Relaxed structures from a DFT study of a free-standing (001) film of 6 cation layers cut from polar orthorhombic (Pca21) HfO2; polar axis c, with 2 × (F⁻ added on the positive face and O replaced by F on the negative face) per 26 Å² cell, faces named by its polarization as cut

They can include metastable forms, forms that only their symmetry keeps from distorting, and reference structures, such as a clean host or a free molecule. Many lattices were held, and may come from another functional. Learned potentials proposed many of the starting structures, and made any amorphous part.

A film (4 F, 12 Hf and 22 O atoms), relaxed in r2SCAN+rVV10:
38
Lattice="5.0147 0 0 0 5.2247 0 0 0 29.5" pbc="T T F"
F 3.37 1.272 6.977
F 3.737 3.792 7.14
O 0.729 0.819 7.892
Hf 2.424 5.101 8.151
Hf 4.645 2.347 8.43
O 1.294 3.47 8.661
O 3.055 1.307 9.495
O 3.555 4.034 9.682
O 0.271 1.884 10.418
Hf 2.027 2.899 10.642
Hf 4.196 0.274 11.083
O 0.937 4.498 11.287
O 2.645 1.43 12.063
O 3.175 3.932 12.262
O 4.894 0.86 13.027
Hf 1.635 5.074 13.244
Hf 3.793 2.461 13.666
O 0.533 3.473 13.88
O 2.248 1.32 14.654
O 2.778 4.041 14.846
O 4.493 1.888 15.62
Hf 1.233 2.9 15.834
Hf 3.391 0.287 16.255
O 0.132 4.501 16.472
O 1.851 1.429 17.238
O 2.381 3.931 17.437
O 4.089 0.862 18.213
Hf 0.829 5.087 18.417
Hf 2.999 2.462 18.858
O 4.755 3.477 19.082
O 1.471 1.326 19.818
O 1.971 4.053 20.005
O 3.732 1.891 20.839
Hf 0.381 3.014 21.07
Hf 2.602 0.26 21.349
O 4.296 4.542 21.608
F 1.288 1.569 22.36
F 1.655 4.089 22.523

A film (4 F, 12 Hf and 22 O atoms), relaxed in r2SCAN+rVV10:
38
Lattice="5.0147 0 0 0 5.2247 0 0 0 29.6" pbc="T T F"
F 3.285 1.222 7.023
F 3.648 3.741 7.188
O 0.645 0.77 7.935
Hf 2.337 5.051 8.198
Hf 4.559 2.295 8.476
O 1.206 3.422 8.71
O 2.969 1.257 9.541
O 3.468 3.984 9.731
O 0.188 1.829 10.46
Hf 1.941 2.848 10.69
Hf 4.111 0.225 11.131
O 0.848 4.442 11.34
O 2.559 1.381 12.111
O 3.089 3.885 12.315
O 4.815 0.82 13.065
Hf 1.549 5.022 13.295
Hf 3.707 2.409 13.715
O 0.438 3.437 13.943
O 2.161 1.27 14.703
O 2.688 3.987 14.908
O 4.421 1.811 15.648
Hf 1.146 2.844 15.89
Hf 3.298 0.246 16.315
O 0.016 4.41 16.563
O 1.762 1.377 17.292
O 2.284 3.885 17.509
O 4.026 0.867 18.237
Hf 0.725 5.012 18.48
Hf 2.922 2.428 18.928
O 4.597 3.508 19.229
O 1.354 1.301 19.858
O 1.846 3.998 20.103
O 3.664 1.753 20.885
Hf 0.37 2.806 21.198
Hf 2.364 0.298 21.458
F 4.076 4.346 21.863
O 1.133 1.45 22.395
F 1.466 4.017 22.577

A film (4 F, 12 Hf and 22 O atoms), relaxed in r2SCAN+rVV10:
38
Lattice="5.0147 0 0 0 5.2247 0 0 0 29.6" pbc="T T F"
F 3.419 1.232 7.02
O 3.749 3.799 7.204
F 0.811 0.907 7.728
Hf 2.519 4.951 8.14
Hf 4.514 2.441 8.398
O 1.217 3.5 8.715
O 3.038 1.25 9.494
O 3.528 3.945 9.742
O 0.291 1.732 10.359
Hf 1.96 2.82 10.669
Hf 4.158 0.238 11.117
O 0.85 4.371 11.368
O 2.599 1.364 12.088
O 3.118 3.875 12.312
O 4.876 0.854 13.021
Hf 1.583 5.002 13.286
Hf 3.735 2.403 13.709
O 0.447 3.457 13.968
O 2.193 1.262 14.69
O 2.714 3.975 14.909
O 4.46 1.781 15.631
Hf 1.172 2.835 15.89
Hf 3.324 0.235 16.313
O 0.031 4.383 16.578
O 1.789 1.362 17.287
O 2.308 3.874 17.512
O 4.057 0.867 18.231
Hf 0.748 5 18.483
Hf 2.947 2.417 18.93
O 4.615 3.506 19.241
O 1.378 1.292 19.858
O 1.869 3.987 20.105
O 3.69 1.738 20.884
Hf 0.392 2.797 21.202
Hf 2.388 0.287 21.459
F 4.094 4.33 21.872
O 1.157 1.44 22.396
F 1.486 4.007 22.58
